Relaxed point defects in In2Se3 (P61)

Each is one defect in a periodic cell, named by the atoms that it adds and removes. Nearby atoms may have rearranged, and its site needn't be the most stable one. Unless it was free, the lattice is the bulk crystal's, which may come from another functional.

One Se vacancy (In36Se53, charge +2), relaxed in r2SCAN+rVV10:
89
Lattice="10.7861 6.2273 0 0 12.4547 0 0 0 19.3515" pbc="T T T"
Se 9.175 8.137 0.202
Se 2.283 8.468 0.241
Se 5.644 14.495 0.199
Se 1.488 1.842 2.378
In 6.091 10.281 2.534
Se 5.166 7.872 2.638
Se 8.64 14.064 2.64
In 9.653 16.439 2.57
Se 4.936 4.299 2.973
In 6.072 14.345 3.049
In 9.698 8.085 3.06
Se 8.61 10.49 3.112
Se 0.999 6.178 3.223
In 2.642 8.206 3.169
Se 1.372 10.545 3.156
In 2.398 4.025 3.431
Se 4.646 12.197 3.445
Se 8.252 5.951 3.452
In 5.033 4.251 5.645
In 8.505 10.349 5.743
Se 10.127 8.322 5.837
In 1.319 10.42 5.787
Se 6.498 14.603 5.837
Se 2.899 8.356 5.926
Se 2.473 3.942 6.138
In 1.283 6.316 6.136
In 8.601 6.248 6.313
Se 5.946 6.551 6.317
In 5.02 12.49 6.307
Se 2.371 12.732 6.337
Se 9.444 12.715 6.299
Se 6.13 10.156 6.683
Se 9.728 16.381 6.701
In 9.58 12.582 8.939
In 5.992 6.371 8.964
Se 1.37 6.686 8.962
In 2.471 12.654 8.976
Se 8.548 6.723 9.103
Se 5.026 12.946 9.107
In 6.071 10.598 9.545
In 9.671 16.86 9.54
Se 0.994 2.285 9.563
Se 4.531 8.433 9.573
Se 8.169 14.668 9.588
Se 4.953 4.154 9.789
In 2.382 4.515 9.851
Se 8.661 10.387 9.907
Se 1.477 10.469 9.904
In 1.13 2.161 12.197
In 4.746 8.371 12.193
In 8.364 14.627 12.212
Se 5.688 10.767 12.361
Se 9.288 17.029 12.351
Se 2.091 4.566 12.511
In 4.705 4.267 12.728
In 1.073 10.561 12.736
Se 2.221 8.158 12.771
In 8.251 10.525 12.762
Se 5.846 14.341 12.781
Se 9.453 8.167 12.925
Se 6.172 6.4 13.035
Se 9.756 12.646 13.11
Se 2.536 12.699 13.162
In 2.367 8.319 15.376
In 5.9 14.482 15.415
Se 4.329 4.074 15.529
In 9.513 8.334 15.567
Se 0.718 10.308 15.557
Se 7.898 10.344 15.61
In 5.832 6.177 15.876
In 9.415 12.432 15.892
Se 8.487 5.975 16.019
Se 4.873 12.165 16.01
In 2.24 12.382 15.978
Se 1.322 5.999 16.09
Se 4.747 8.509 16.305
Se 8.273 14.728 16.374
Se 1.16 2.307 16.557
In 8.221 5.923 18.645
In 0.964 6.66 18.556
In 4.785 12.266 18.645
Se 5.665 5.637 18.714
Se 2.244 11.787 18.797
Se 9.434 11.947 18.788
In 0.899 1.499 19.116
In 4.84 8.051 19.16
In 8.221 14.257 19.216
Se 6.316 10.254 19.252
Se 9.786 16.407 19.273

One Se vacancy (In36Se53, charge -2), relaxed in r2SCAN+rVV10:
89
Lattice="10.7861 6.2273 0 0 12.4547 0 0 0 19.3515" pbc="T T T"
Se 9.179 8.245 0.061
Se 2.143 8.321 0.197
Se 5.771 14.471 0.184
In 2.335 4.498 2.121
Se 1.556 2.03 2.425
In 6.072 10.361 2.525
In 9.639 16.546 2.561
Se 5.098 7.983 2.744
In 9.771 8.215 2.782
Se 8.627 14.181 2.768
Se 4.858 4.364 3.037
In 2.509 8.314 3.014
In 6.027 14.45 3.019
Se 8.587 10.599 3.085
Se 1.348 10.697 3.165
Se 8.248 6.117 3.32
Se 4.628 12.278 3.448
Se 1.064 6.251 3.627
In 4.728 4.204 5.644
In 8.547 10.395 5.708
Se 10.102 8.342 5.773
In 1.286 10.482 5.805
Se 6.37 14.67 5.866
Se 2.916 8.509 5.983
In 8.534 6.308 6.172
Se 5.869 6.48 6.288
In 4.962 12.519 6.306
In 1.407 6.408 6.368
Se 9.5 12.729 6.374
Se 2.32 12.79 6.415
Se 9.644 16.426 6.593
Se 2.422 4.026 6.738
Se 6.158 10.212 6.665
In 5.985 6.302 8.913
Se 8.53 6.691 9.041
In 9.583 12.562 8.978
In 2.402 12.595 9.075
Se 4.971 12.893 9.144
Se 1.338 6.687 9.215
In 6.065 10.569 9.535
In 9.63 16.823 9.468
In 2.404 4.326 9.606
Se 4.565 8.381 9.611
Se 8.134 14.631 9.608
Se 0.945 2.144 9.794
Se 1.428 10.305 9.766
Se 5.011 4.148 9.916
Se 8.642 10.372 9.909
In 4.774 8.321 12.243
In 8.415 14.567 12.235
Se 9.338 16.975 12.318
Se 2.112 4.512 12.411
Se 5.723 10.719 12.38
In 1.143 2.087 12.591
Se 9.295 8.06 12.688
In 1.117 10.41 12.677
In 4.665 4.249 12.795
Se 2.268 8.032 12.849
In 8.295 10.503 12.798
Se 5.896 14.354 12.844
Se 2.683 12.46 12.875
Se 6.149 6.357 13.165
Se 9.787 12.613 13.186
In 9.384 8.084 15.333
Se 1.132 2.227 15.531
In 2.302 8.197 15.514
Se 0.74 10.264 15.5
In 6.009 14.436 15.477
Se 4.36 3.975 15.639
Se 7.987 10.248 15.605
In 2.286 12.349 15.853
In 5.771 6.131 16.038
Se 4.935 12.131 15.981
Se 8.403 5.82 16.095
In 9.562 12.252 16.204
Se 1.422 5.873 16.272
Se 4.718 8.487 16.345
Se 8.387 14.586 16.419
Se 2.082 12.251 18.581
In 4.634 12.329 18.616
In 1.182 2.467 18.811
Se 5.653 5.698 18.839
In 8.246 5.997 18.767
Se 9.556 11.924 18.94
In 1.467 5.72 19.044
Se 6.164 10.319 19.25
In 4.709 8.103 19.273
In 8.381 14.208 19.304
Se 9.821 16.444 19.288

One Se vacancy (In36Se53, charge +1, atomic moments summing to 0.5 μB), relaxed in r2SCAN+rVV10:
89
Lattice="10.7861 6.2273 0 0 12.4547 0 0 0 19.3515" pbc="T T T"
Se 2.165 8.333 0.116
Se 9.201 8.163 0.204
Se 5.707 14.499 0.183
Se 1.493 1.833 2.407
In 6.068 10.27 2.516
In 9.631 16.479 2.541
Se 5.122 7.879 2.639
Se 8.663 14.095 2.66
In 2.556 8.234 2.937
Se 4.944 4.308 2.961
In 9.691 8.108 3.043
In 6.089 14.355 3.014
Se 8.585 10.504 3.108
Se 1.348 10.599 3.107
Se 0.957 6.166 3.188
In 2.397 4.049 3.385
Se 4.659 12.212 3.438
Se 8.235 5.983 3.452
In 5.017 4.26 5.632
In 1.317 10.411 5.734
In 8.49 10.356 5.734
Se 10.114 8.333 5.838
Se 2.886 8.354 5.803
Se 6.485 14.615 5.829
Se 2.454 3.957 6.101
In 1.28 6.338 6.096
In 8.59 6.255 6.305
Se 5.936 6.552 6.331
In 5.015 12.496 6.291
Se 2.365 12.721 6.332
Se 9.436 12.722 6.284
Se 6.122 10.163 6.69
Se 9.74 16.4 6.7
Se 1.383 6.69 8.928
In 9.591 12.597 8.923
In 5.984 6.375 8.98
In 2.468 12.644 8.971
Se 8.543 6.721 9.101
Se 5.022 12.945 9.1
Se 0.997 2.283 9.554
Se 4.533 8.439 9.601
In 6.076 10.602 9.558
Se 8.177 14.675 9.593
In 9.677 16.866 9.552
Se 4.949 4.156 9.795
In 2.379 4.52 9.844
Se 8.669 10.413 9.909
Se 1.48 10.469 9.918
In 1.117 2.158 12.192
In 4.733 8.394 12.238
In 8.375 14.625 12.224
Se 5.702 10.784 12.364
Se 9.294 17.035 12.355
Se 2.076 4.569 12.495
In 4.688 4.274 12.754
Se 2.222 8.166 12.831
In 1.074 10.555 12.778
In 8.269 10.565 12.795
Se 5.85 14.36 12.783
Se 9.437 8.182 12.916
Se 6.155 6.405 13.046
Se 9.769 12.673 13.14
Se 2.533 12.704 13.16
In 5.931 14.49 15.421
Se 4.332 4.067 15.545
In 2.298 8.267 15.484
In 9.498 8.339 15.564
Se 0.707 10.325 15.575
Se 7.921 10.373 15.608
In 5.805 6.195 15.906
Se 8.462 5.992 16.028
Se 4.879 12.179 16.01
In 2.245 12.38 15.995
In 9.49 12.429 16.042
Se 1.338 5.944 16.116
Se 4.727 8.533 16.282
Se 8.301 14.743 16.355
Se 1.154 2.3 16.527
In 4.803 12.279 18.646
Se 5.656 5.676 18.729
In 8.213 5.953 18.66
Se 2.257 11.822 18.816
Se 9.447 11.96 18.794
In 1.304 5.912 18.865
In 0.943 1.576 19.122
In 4.739 8.076 19.157
Se 6.279 10.23 19.241
In 8.306 14.25 19.195
Se 9.793 16.45 19.261

One Se vacancy (In36Se53, charge -1, atomic moments summing to 0.6 μB), relaxed in r2SCAN+rVV10:
89
Lattice="10.7861 6.2273 0 0 12.4547 0 0 0 19.3515" pbc="T T T"
Se 9.3 8.223 0.125
Se 5.752 14.477 0.147
Se 2.148 8.338 0.187
In 2.297 4.416 1.988
In 6.079 10.327 2.533
Se 1.565 1.967 2.564
In 9.629 16.524 2.552
Se 5.097 7.952 2.715
Se 8.614 14.157 2.715
Se 4.804 4.345 2.949
In 9.766 8.184 2.929
In 2.514 8.277 3.024
In 6.017 14.441 2.982
Se 8.593 10.569 3.102
Se 1.338 10.658 3.152
Se 8.238 6.079 3.354
Se 4.629 12.259 3.407
Se 1.064 6.186 3.518
In 4.712 4.221 5.569
In 8.525 10.394 5.726
Se 10.08 8.33 5.813
In 1.278 10.442 5.783
Se 6.364 14.692 5.806
Se 2.896 8.45 5.929
In 8.524 6.273 6.2
In 1.376 6.359 6.296
Se 5.865 6.477 6.269
In 4.975 12.529 6.262
Se 9.49 12.729 6.354
Se 2.325 12.756 6.354
Se 9.659 16.41 6.638
Se 2.425 4.005 6.698
Se 6.134 10.212 6.66
In 5.97 6.328 8.9
In 2.42 12.591 8.992
In 9.597 12.576 8.974
Se 8.517 6.704 9.052
Se 4.975 12.927 9.108
Se 1.352 6.717 9.156
In 6.063 10.599 9.531
In 9.632 16.845 9.5
Se 0.947 2.18 9.633
In 2.433 4.379 9.555
Se 4.557 8.412 9.598
Se 8.153 14.642 9.62
Se 1.435 10.371 9.845
Se 5.021 4.158 9.897
Se 8.642 10.392 9.918
In 4.755 8.355 12.232
In 8.41 14.585 12.248
In 1.14 2.123 12.287
Se 9.312 17.001 12.343
Se 2.105 4.518 12.392
Se 5.709 10.751 12.367
In 1.087 10.47 12.741
In 4.676 4.262 12.769
Se 9.384 8.118 12.792
In 8.283 10.533 12.802
Se 5.886 14.355 12.825
Se 2.249 8.088 12.861
Se 6.146 6.391 13.133
Se 2.579 12.587 13.054
Se 9.795 12.629 13.184
In 9.467 8.189 15.438
In 2.303 8.212 15.522
Se 0.719 10.27 15.549
In 5.976 14.452 15.459
Se 4.362 4.019 15.595
Se 7.962 10.289 15.613
In 5.791 6.166 15.988
Se 4.897 12.147 15.989
In 2.241 12.355 15.962
Se 1.131 2.259 16.105
Se 8.427 5.894 16.068
In 9.543 12.301 16.154
Se 1.409 5.875 16.256
Se 4.716 8.508 16.347
Se 8.357 14.627 16.395
In 4.741 12.275 18.626
In 8.268 6.017 18.722
Se 2.193 11.975 18.736
Se 5.69 5.712 18.808
Se 9.537 11.936 18.898
In 1.419 5.835 19.004
In 1.198 1.991 19.061
In 4.722 8.101 19.247
Se 6.257 10.261 19.255
In 8.366 14.226 19.256
Se 9.812 16.456 19.278

One In vacancy (In35Se54, charge -3), relaxed in r2SCAN+rVV10:
89
Lattice="10.7861 6.2273 0 0 12.4547 0 0 0 19.3515" pbc="T T T"
Se 2.176 8.324 0.184
Se 5.738 14.556 0.195
In 1.019 1.85 0.369
In 2.438 3.992 2.606
In 6.159 10.391 2.621
In 9.545 16.466 2.617
Se 5.085 7.984 2.711
Se 8.665 14.021 2.679
Se 1.121 1.863 2.922
Se 8.62 10.15 3
Se 4.959 4.307 3.131
Se 8.234 6.087 3.095
In 2.544 8.213 3.116
In 6.107 14.373 3.109
Se 1.299 10.537 3.165
Se 1.104 6.079 3.407
Se 4.57 12.285 3.4
In 8.589 10.199 5.538
In 8.616 6.334 5.645
In 4.912 4.181 5.764
In 1.228 10.416 5.806
Se 6.455 14.56 5.916
Se 2.842 8.393 5.957
In 1.362 6.253 6.252
Se 5.997 6.464 6.317
In 4.925 12.465 6.28
Se 9.508 12.603 6.255
Se 2.279 12.729 6.399
Se 9.982 8.3 6.474
Se 6.174 10.214 6.627
Se 9.576 16.519 6.61
Se 2.515 3.937 6.657
In 6.082 6.33 8.945
In 9.576 12.518 8.872
Se 1.333 6.642 9.107
In 2.364 12.593 9.058
Se 4.937 12.869 9.124
In 6.076 10.546 9.448
Se 8.483 6.747 9.515
Se 4.535 8.382 9.533
Se 8.16 14.617 9.539
In 9.557 16.903 9.473
In 2.409 4.308 9.55
Se 1.357 10.331 9.795
Se 0.969 2.152 9.869
Se 5.01 4.151 9.852
Se 8.645 10.365 9.906
In 4.745 8.371 12.149
In 8.362 14.547 12.16
Se 5.719 10.744 12.326
Se 2.134 4.619 12.363
Se 9.271 16.929 12.394
In 1.159 2.218 12.688
In 4.685 4.316 12.703
In 1.049 10.499 12.67
Se 2.243 8.148 12.814
In 8.279 10.446 12.764
Se 5.842 14.38 12.809
Se 2.642 12.527 12.918
Se 9.386 8.097 12.955
Se 6.141 6.435 13.092
Se 9.744 12.604 13.105
In 2.347 8.36 15.445
In 5.946 14.544 15.435
Se 1.291 2.425 15.63
Se 4.365 4.123 15.579
Se 0.761 10.392 15.56
Se 7.906 10.369 15.57
In 9.509 8.308 15.76
In 2.288 12.502 15.787
Se 8.469 5.879 15.922
Se 1.309 6.046 16.047
In 5.853 6.219 15.963
Se 4.91 12.229 16.018
In 9.437 12.421 15.973
Se 4.731 8.539 16.36
Se 8.323 14.746 16.356
In 8.44 6.026 18.578
Se 2.121 12.194 18.639
In 1.216 6.095 18.699
Se 9.432 8.395 18.69
In 4.69 12.382 18.661
Se 5.867 5.8 18.795
Se 9.445 11.981 18.792
In 8.32 14.28 19.24
Se 2.59 3.973 19.278
In 4.776 8.117 19.293
Se 6.179 10.358 19.293
Se 9.859 16.435 19.311

One In vacancy (In35Se54, charge -2, atomic moments summing to 0.6 μB), relaxed in r2SCAN+rVV10:
89
Lattice="10.7861 6.2273 0 0 12.4547 0 0 0 19.3515" pbc="T T T"
Se 2.192 8.311 0.189
Se 5.738 14.557 0.187
In 1.037 1.828 0.371
In 2.446 4.011 2.583
In 9.59 16.437 2.556
Se 5.088 7.951 2.711
In 6.218 10.335 2.657
Se 8.669 14.014 2.675
Se 1.208 1.836 2.932
Se 8.349 6.116 3.03
Se 4.968 4.311 3.146
In 2.547 8.193 3.096
Se 1.325 10.531 3.146
In 6.11 14.376 3.08
Se 8.659 9.944 3.186
Se 1.086 6.071 3.401
Se 4.629 12.247 3.408
In 8.51 6.165 5.561
In 8.466 10.149 5.703
In 4.835 4.123 5.769
In 1.25 10.403 5.781
Se 2.833 8.362 5.946
Se 6.437 14.555 5.905
In 1.34 6.234 6.235
Se 5.943 6.424 6.28
In 4.888 12.484 6.265
Se 9.472 12.529 6.281
Se 2.236 12.734 6.394
Se 9.588 16.447 6.589
Se 2.445 3.899 6.675
Se 6.051 10.198 6.683
Se 9.64 8.096 6.861
In 6.08 6.392 8.894
In 9.588 12.552 8.9
Se 1.346 6.672 9.081
In 2.375 12.633 9.056
Se 4.934 12.948 9.111
Se 8.575 6.82 9.388
In 9.628 16.877 9.407
In 6.041 10.625 9.498
Se 8.158 14.651 9.522
In 2.446 4.351 9.562
Se 4.553 8.413 9.552
Se 5.066 4.214 9.843
Se 1.411 10.346 9.764
Se 0.999 2.193 9.88
Se 8.615 10.416 9.919
In 8.364 14.605 12.149
In 4.736 8.394 12.172
Se 5.703 10.776 12.342
Se 9.28 17.011 12.29
Se 2.158 4.654 12.354
In 1.178 2.255 12.715
In 4.703 4.35 12.724
In 1.061 10.54 12.662
Se 2.227 8.172 12.801
In 8.271 10.488 12.781
Se 5.849 14.414 12.792
Se 9.396 8.141 12.928
Se 2.659 12.56 12.908
Se 6.157 6.471 13.089
Se 9.734 12.654 13.1
In 2.333 8.363 15.436
In 5.942 14.541 15.427
Se 0.747 10.406 15.525
Se 1.287 2.421 15.625
Se 4.368 4.13 15.572
Se 7.908 10.372 15.569
In 9.504 8.307 15.748
In 2.3 12.498 15.793
Se 8.467 5.883 15.897
Se 1.301 6.046 16.035
In 5.849 6.229 15.978
Se 4.923 12.22 16.017
In 9.434 12.429 15.979
Se 4.716 8.547 16.368
Se 8.317 14.752 16.352
In 8.462 6.013 18.551
Se 2.144 12.176 18.637
In 1.217 6.092 18.688
Se 9.45 8.381 18.7
In 4.719 12.362 18.666
Se 5.89 5.796 18.79
Se 9.446 11.978 18.798
In 8.319 14.279 19.223
Se 2.588 3.966 19.267
In 4.797 8.115 19.296
Se 6.225 10.347 19.326
Se 9.885 16.416 19.265

One interstitial Se atom (In36Se55, charge -2), relaxed in r2SCAN+rVV10:
91
Lattice="10.7861 6.2273 0 0 12.4547 0 0 0 19.3515" pbc="T T T"
Se 2.133 8.32 0.159
Se 9.416 8.328 0.17
In 8.223 14.319 0.22
Se 6.249 12.858 1.376
In 6.017 10.384 2.441
In 9.754 16.685 2.534
In 2.47 4.107 2.562
Se 1.533 1.704 2.697
Se 5.072 7.912 2.666
Se 8.774 14.377 2.928
In 2.53 8.206 3.057
In 9.76 8.222 3.076
Se 1.472 10.645 3.133
Se 5.007 4.13 3.174
Se 8.536 10.528 3.197
Se 1.043 6.074 3.414
Se 8.246 6.136 3.377
In 6.084 14.185 3.583
Se 4.551 11.957 4.031
In 4.827 4.178 5.812
In 8.454 10.349 5.825
In 1.282 10.462 5.772
Se 10.078 8.341 5.937
Se 2.829 8.389 5.9
In 8.542 6.259 6.249
Se 6.371 14.57 6.222
In 1.29 6.323 6.297
Se 5.878 6.499 6.299
Se 9.428 12.694 6.415
Se 2.226 12.748 6.533
Se 2.408 3.982 6.635
In 4.895 12.364 6.611
Se 9.651 16.376 6.604
Se 6.143 10.052 6.895
In 5.966 6.348 8.943
Se 8.518 6.648 9.077
Se 1.32 6.697 9.113
In 2.3 12.549 9.134
In 9.547 12.571 9.085
Se 4.871 12.825 9.313
In 2.418 4.371 9.502
In 9.563 16.748 9.518
Se 0.873 2.207 9.621
Se 4.473 8.352 9.634
In 6.045 10.501 9.648
Se 5.014 4.103 9.748
Se 8.111 14.591 9.778
Se 1.37 10.293 9.859
Se 8.637 10.295 9.883
In 1.142 2.194 12.237
Se 2.165 4.558 12.296
In 4.714 8.293 12.26
Se 9.287 17.063 12.296
Se 5.7 10.677 12.405
In 4.744 4.223 12.646
In 8.4 14.616 12.601
In 8.287 10.469 12.729
In 1.038 10.558 12.735
Se 2.177 8.156 12.793
Se 9.901 12.477 12.821
Se 5.808 14.297 12.755
Se 9.443 8.102 12.863
Se 6.217 6.367 12.99
Se 2.561 12.654 13.001
Se 4.313 4.117 15.37
In 2.334 8.306 15.408
Se 8.583 14.862 15.395
In 9.532 8.33 15.491
In 5.982 14.527 15.499
Se 0.78 10.372 15.575
Se 7.991 10.405 15.556
In 9.556 12.499 15.733
Se 4.929 12.092 15.804
In 5.812 6.142 15.923
In 2.334 12.421 15.94
Se 1.378 5.954 15.962
Se 8.468 6.024 16.053
Se 4.734 8.48 16.232
Se 1.168 2.285 16.315
Se 6.033 14.872 18.156
In 5.005 12.396 18.453
In 1.151 6.135 18.595
Se 9.379 12.206 18.559
In 8.349 6.125 18.696
Se 2.425 12.036 18.745
Se 5.803 5.701 18.776
Se 6.254 10.022 19.104
In 1.213 1.831 19.197
In 4.708 7.997 19.201
Se 2.624 4.09 19.28
Se 9.812 16.503 19.252

One interstitial Se atom (In36Se55, charge -1, atomic moments summing to 0.7 μB), relaxed in r2SCAN+rVV10:
91
Lattice="10.7861 6.2273 0 0 12.4547 0 0 0 19.3515" pbc="T T T"
Se 2.174 8.292 0.213
Se 9.415 8.277 0.166
In 8.19 14.226 0.23
Se 5.686 13.237 1.362
In 6.056 10.493 2.401
In 9.771 16.632 2.506
In 2.517 4.059 2.557
Se 1.539 1.675 2.664
Se 5.148 8.02 2.681
Se 8.779 14.269 2.893
In 9.75 8.217 3.036
In 2.585 8.17 3.083
Se 1.483 10.592 3.138
Se 8.561 10.582 3.147
Se 5.027 4.263 3.235
Se 1.103 6.038 3.429
Se 8.282 6.084 3.375
In 6.251 14.405 3.681
Se 4.721 12.146 3.963
In 1.3 10.432 5.779
In 8.442 10.386 5.782
In 4.82 4.266 5.871
Se 2.853 8.366 5.917
Se 10.064 8.37 5.87
In 1.298 6.309 6.315
In 8.568 6.267 6.266
Se 5.913 6.567 6.328
Se 6.403 14.688 6.315
Se 9.437 12.71 6.405
Se 2.276 12.737 6.461
In 4.951 12.457 6.64
Se 9.672 16.381 6.608
Se 2.416 3.971 6.669
Se 6.116 10.111 6.831
In 6.005 6.363 8.968
Se 8.561 6.647 9.086
Se 1.319 6.698 9.125
In 2.299 12.556 9.081
In 9.548 12.569 9.078
Se 4.866 12.85 9.323
In 2.426 4.378 9.527
In 9.575 16.735 9.528
Se 0.877 2.211 9.595
Se 4.491 8.361 9.634
In 6.039 10.517 9.624
Se 5.023 4.135 9.783
Se 1.388 10.297 9.838
Se 8.117 14.583 9.785
Se 8.627 10.292 9.856
In 1.11 2.175 12.215
Se 2.144 4.535 12.328
In 4.731 8.298 12.257
Se 9.293 17.05 12.304
Se 5.698 10.688 12.387
In 8.409 14.612 12.603
In 4.719 4.221 12.684
In 1.046 10.52 12.708
In 8.28 10.465 12.707
Se 5.806 14.297 12.717
Se 2.206 8.132 12.812
Se 9.41 8.089 12.843
Se 9.9 12.469 12.842
Se 2.533 12.643 12.988
Se 6.187 6.359 13.06
Se 4.331 4.055 15.44
In 2.334 8.296 15.432
In 5.958 14.431 15.417
Se 8.54 14.821 15.437
In 9.498 8.307 15.472
Se 0.739 10.331 15.544
Se 7.966 10.389 15.552
Se 4.852 12.031 15.723
In 9.548 12.462 15.733
In 2.245 12.42 15.874
Se 1.37 5.947 16.008
In 5.814 6.11 15.963
Se 8.472 5.986 16.051
Se 1.13 2.293 16.297
Se 4.728 8.447 16.309
Se 6.028 14.748 18.162
In 4.903 12.26 18.335
In 1.156 6.123 18.643
Se 9.372 12.133 18.612
In 8.382 6.062 18.689
Se 2.329 11.982 18.673
Se 5.832 5.698 18.825
Se 6.282 10.124 19.13
In 1.225 1.823 19.182
In 4.759 8.015 19.234
Se 9.794 16.395 19.239
Se 2.651 4.066 19.274

One interstitial Se atom (In36Se55, charge -3, atomic moments summing to 0.6 μB), relaxed in r2SCAN+rVV10:
91
Lattice="10.7861 6.2273 0 0 12.4547 0 0 0 19.3515" pbc="T T T"
Se 9.418 8.321 0.144
Se 2.132 8.319 0.173
In 8.15 14.342 0.289
Se 6.128 12.955 1.366
In 5.987 10.454 2.362
In 9.802 16.672 2.517
In 2.523 4.08 2.578
Se 1.517 1.697 2.695
Se 5.09 7.945 2.688
Se 8.854 14.368 2.983
In 2.547 8.202 3.07
In 9.741 8.243 3.06
Se 1.518 10.651 3.14
Se 5.045 4.068 3.183
Se 8.512 10.549 3.167
Se 1.071 6.049 3.411
Se 8.269 6.121 3.357
In 6.192 14.096 3.705
Se 4.552 11.905 4.095
In 4.846 4.171 5.799
In 8.395 10.355 5.787
In 1.303 10.466 5.771
Se 2.824 8.374 5.906
Se 10.046 8.366 5.917
In 8.541 6.261 6.227
In 1.278 6.305 6.273
Se 5.877 6.506 6.293
Se 9.413 12.678 6.41
Se 6.391 14.614 6.352
Se 2.194 12.756 6.543
Se 2.422 3.976 6.636
In 4.897 12.39 6.644
Se 9.66 16.382 6.596
Se 6.127 10.032 6.927
In 5.969 6.353 8.933
Se 8.525 6.642 9.062
Se 1.314 6.686 9.103
In 2.285 12.546 9.133
In 9.547 12.547 9.074
Se 4.85 12.821 9.352
In 2.421 4.363 9.484
In 9.567 16.737 9.494
Se 0.864 2.208 9.627
In 6.037 10.494 9.649
Se 5.017 4.107 9.742
Se 4.468 8.339 9.653
Se 8.127 14.575 9.779
Se 1.37 10.285 9.857
Se 8.634 10.284 9.898
In 1.152 2.199 12.242
Se 2.171 4.563 12.282
In 4.709 8.291 12.286
Se 9.289 17.068 12.28
Se 5.702 10.673 12.407
In 4.755 4.237 12.626
In 8.418 14.614 12.592
In 8.291 10.468 12.733
In 1.034 10.558 12.736
Se 5.819 14.308 12.732
Se 2.167 8.149 12.799
Se 9.91 12.469 12.828
Se 9.455 8.106 12.874
Se 6.239 6.371 12.968
Se 2.56 12.652 12.997
Se 4.303 4.141 15.331
In 2.322 8.3 15.421
Se 8.584 14.873 15.361
In 9.537 8.335 15.505
In 5.966 14.528 15.465
Se 0.77 10.375 15.57
Se 7.992 10.41 15.559
Se 4.919 12.075 15.749
In 9.538 12.517 15.764
In 5.802 6.153 15.919
Se 1.355 5.96 16.003
Se 8.464 6.031 16.044
In 2.333 12.411 15.967
Se 4.732 8.493 16.198
Se 1.176 2.287 16.306
Se 6.042 14.921 18.077
In 5.069 12.412 18.387
In 1.104 6.141 18.646
Se 9.332 12.238 18.578
In 8.337 6.113 18.688
Se 2.462 12.043 18.736
Se 5.792 5.681 18.757
Se 6.243 10.003 19.054
In 1.223 1.816 19.205
Se 9.789 16.49 19.233
Se 2.603 4.096 19.289
In 4.718 7.972 19.26

One interstitial In atom (In37Se54, charge +3), loosely relaxed in r2SCAN+rVV10:
91
Lattice="10.7861 6.2273 0 0 12.4547 0 0 0 19.3515" pbc="T T T"
Se 2.163 8.299 0.158
Se 9.39 8.319 0.24
Se 5.862 14.478 0.269
In 9.674 12.371 2.246
In 2.531 3.969 2.411
In 9.681 16.581 2.423
In 5.902 10.342 2.478
Se 1.571 1.613 2.615
Se 5.083 7.909 2.641
In 2.525 8.214 2.99
In 9.813 8.065 3.068
Se 1.382 10.58 3.075
Se 4.966 4.337 3.15
In 6.051 14.391 3.164
Se 8.23 6.032 3.342
Se 8.404 10.375 3.36
Se 4.583 12.286 3.435
Se 8.692 14.396 3.427
Se 1.174 5.944 3.456
In 1.227 10.418 5.729
In 4.767 4.194 5.813
Se 2.817 8.363 5.818
Se 10.082 8.265 5.88
Se 6.332 14.6 5.969
In 8.526 10.3 6.129
In 8.491 6.216 6.277
Se 5.852 6.502 6.289
Se 2.265 12.718 6.335
In 4.898 12.486 6.402
Se 9.516 12.671 6.406
Se 9.642 16.367 6.637
Se 2.367 4.018 6.694
In 1.369 6.404 6.671
Se 6.027 10.145 6.656
In 5.934 6.369 8.938
In 2.305 12.573 8.981
Se 8.484 6.711 9.071
In 9.482 12.62 9.064
Se 4.856 12.913 9.17
Se 1.257 6.725 9.333
In 5.923 10.575 9.524
Se 7.989 14.698 9.487
In 9.562 16.844 9.508
Se 0.853 2.189 9.595
In 2.373 4.353 9.599
Se 4.435 8.395 9.577
Se 8.529 10.327 9.75
Se 4.962 4.171 9.86
Se 1.351 10.353 9.851
In 8.173 14.656 12.097
In 1.102 2.108 12.216
In 4.691 8.352 12.197
Se 9.202 16.996 12.345
Se 2.025 4.509 12.401
Se 5.634 10.753 12.371
In 8.185 10.436 12.613
In 4.605 4.316 12.719
In 0.99 10.483 12.7
Se 9.696 12.614 12.704
Se 5.692 14.344 12.728
Se 2.188 8.121 12.832
Se 9.368 8.109 12.818
Se 6.121 6.407 13.076
Se 2.509 12.583 13.057
In 9.54 12.5 15.334
In 5.808 14.494 15.331
In 2.349 8.361 15.431
In 9.513 8.365 15.43
Se 4.311 4.116 15.569
Se 0.685 10.317 15.571
Se 8 10.467 15.603
Se 1.276 5.991 15.932
In 5.847 6.194 15.917
In 2.226 12.391 15.887
Se 8.496 6.041 16.025
Se 4.895 12.178 15.988
Se 8.328 14.729 16.029
Se 1.137 2.279 16.299
Se 4.738 8.526 16.345
In 1.28 6.107 18.526
In 8.363 6.156 18.644
In 4.798 12.318 18.612
In 8.235 14.463 18.639
Se 2.26 11.941 18.739
Se 5.838 5.734 18.777
Se 9.469 12.134 19.049
In 1.157 1.809 19.089
Se 2.668 4.01 19.163
In 4.774 8.074 19.157
Se 9.819 16.452 19.182
Se 6.293 10.277 19.251
